Relaxed structures: Pm-3m LaMg(110) on C2/m Hf2Te(001)

4 cells of LaMg(110) on 3 of Hf2Te(001), with [1-1-2] along [1-30]; the film is strained by −0.1% and −4.4% in the plane and +2.2% along its normal. The learned potential PET-MAD placed the film on the substrate, for up to three pairs of terminations. DFT then relaxed up to 6 Å on each side of the interface, with the rest of the substrate held and the rest of the film rigid, and the same atoms of each slab alone.

The interface (48 Hf, 20 La, 20 Mg and 24 Te atoms), relaxed in r2SCAN+rVV10:
112
Lattice="-5.6021 -7.5784 0 5.6021 -7.5784 0 0 0 44.8" pbc="T T F"
Te 0 -13.094 6.669
Te -1.867 -5.516 6.669
Te 1.868 -5.516 6.669
Hf -1.869 -10.977 7.065
Hf 1.865 -10.977 7.065
Hf -0.002 -3.398 7.065
Te -3.733 -8.817 7.351
Te 0.001 -8.817 7.351
Te 3.736 -8.817 7.351
Hf -3.735 -6.247 8.883
Hf 0 -6.247 8.883
Hf 3.735 -6.247 8.883
Hf -0.001 -11.352 9.328
Hf -1.868 -3.774 9.328
Hf 1.866 -3.774 9.328
Hf -1.867 -8.895 9.682
Hf 1.868 -8.895 9.682
Hf 0 -1.317 9.682
Hf 0 -13.929 11.24
Hf -1.867 -6.351 11.24
Hf 1.867 -6.351 11.24
Hf -1.867 -11.478 11.641
Hf 1.867 -11.478 11.641
Hf 0 -3.9 11.641
Hf -3.735 -9.036 12.048
Hf 0 -9.036 12.048
Hf 3.735 -9.036 12.048
Te -3.735 -6.419 13.501
Te 0 -6.419 13.501
Te 3.735 -6.419 13.501
Hf 0 -11.891 14.214
Te -1.867 -9.675 14.189
Te 1.867 -9.675 14.189
Hf -1.867 -4.313 14.214
Hf 1.867 -4.313 14.214
Te 0 -2.097 14.189
Te 0 -13.209 16.785
Hf -1.867 -10.993 16.76
Hf 1.867 -10.993 16.76
Te -1.867 -5.63 16.785
Te 1.867 -5.63 16.785
Hf 0 -3.414 16.76
Te -3.735 -8.887 17.473
Te 0 -8.887 17.473
Te 3.735 -8.887 17.473
Hf -3.735 -6.27 18.927
Hf 0 -6.27 18.927
Hf 3.735 -6.27 18.927
Hf 0 -11.406 19.333
Hf -1.867 -3.828 19.333
Hf 1.867 -3.828 19.333
Hf -1.867 -8.955 19.734
Hf 1.867 -8.955 19.734
Hf 0 -1.376 19.734
Hf 0 -13.95 21.277
Hf -1.88 -6.325 21.289
Hf 1.877 -6.325 21.288
Hf -1.811 -11.467 21.71
Hf 1.808 -11.467 21.711
Hf 0 -3.868 21.682
Hf -3.717 -9.058 22.094
Hf 3.715 -9.059 22.094
Hf -0.001 -8.914 22.058
Te -3.739 -6.521 23.542
Te 3.734 -6.52 23.537
Te -0.001 -6.174 23.564
Hf -0.003 -11.91 24.029
Te -1.755 -9.536 24.327
Te 1.75 -9.534 24.328
Hf -2.197 -4.271 24.263
Hf 2.193 -4.273 24.265
Te -0.001 -2.3 24.288
La -0.016 -14.757 26.211
La -0.015 -7.283 26.525
La -0.013 -11.055 26.888
Mg -2.851 -5.469 27.004
Mg 2.822 -5.47 27.011
Mg -2.921 -9.244 27.053
Mg 2.89 -9.24 27.061
La -0.015 -3.778 27.099
Mg -0.041 -13.138 29.533
Mg -0.04 -1.539 29.547
Mg -0.04 -9.18 29.638
Mg -0.04 -5.635 29.74
La -2.852 -11.164 29.837
La 2.775 -11.166 29.838
La 2.765 -7.35 29.762
La -2.844 -7.35 29.755
La -0.035 -14.954 32.615
La -0.035 -11.165 32.615
Mg -2.836 -9.27 32.615
Mg 2.766 -9.27 32.615
La -0.035 -7.376 32.615
Mg -2.836 -5.481 32.615
Mg 2.766 -5.481 32.615
La -0.035 -3.587 32.615
Mg -0.031 -13.061 35.471
La -2.834 -11.165 35.459
La 2.768 -11.165 35.459
Mg -0.031 -9.272 35.471
La -2.834 -7.376 35.459
La 2.768 -7.376 35.459
Mg -0.031 -5.482 35.471
Mg -0.031 -1.693 35.471
La -0.033 -14.957 38.232
La -0.033 -11.168 38.232
Mg -2.835 -9.273 38.23
Mg 2.767 -9.273 38.23
La -0.033 -7.379 38.232
Mg -2.835 -5.483 38.23
Mg 2.767 -5.483 38.23
La -0.033 -3.59 38.232

The strained slab of Pm-3m LaMg(110) alone (20 La and 20 Mg atoms), relaxed in r2SCAN+rVV10:
40
Lattice="-5.6021 -7.5784 0 5.6021 -7.5784 0 0 0 25.6" pbc="T T F"
La -0.042 -14.945 7.159
La -0.042 -11.153 7.16
Mg -2.843 -9.26 7.203
Mg 2.761 -9.263 7.202
La -0.04 -7.368 7.158
Mg -2.842 -5.471 7.207
Mg 2.76 -5.471 7.205
La -0.041 -3.577 7.158
Mg -0.056 -13.05 9.919
Mg -0.056 -9.26 9.92
Mg -0.056 -5.472 9.918
Mg -0.056 -1.683 9.919
La -2.855 -11.155 10.015
La 2.745 -11.155 10.015
La -2.856 -7.367 10.014
La 2.747 -7.367 10.013
La -0.048 -14.944 12.804
La -0.048 -11.155 12.804
Mg -2.849 -9.26 12.804
Mg 2.753 -9.26 12.804
La -0.048 -7.366 12.804
Mg -2.849 -5.471 12.804
Mg 2.753 -5.471 12.804
La -0.048 -3.577 12.804
La -2.847 -11.155 15.648
La 2.755 -11.155 15.648
La -2.847 -7.366 15.648
La 2.755 -7.366 15.648
Mg -0.045 -13.051 15.66
Mg -0.045 -9.262 15.66
Mg -0.045 -5.473 15.66
Mg -0.045 -1.683 15.66
La -0.046 -14.947 18.421
La -0.046 -11.158 18.421
Mg -2.849 -9.263 18.419
Mg 2.753 -9.263 18.419
La -0.046 -7.369 18.421
Mg -2.849 -5.473 18.419
Mg 2.753 -5.473 18.419
La -0.046 -3.58 18.421
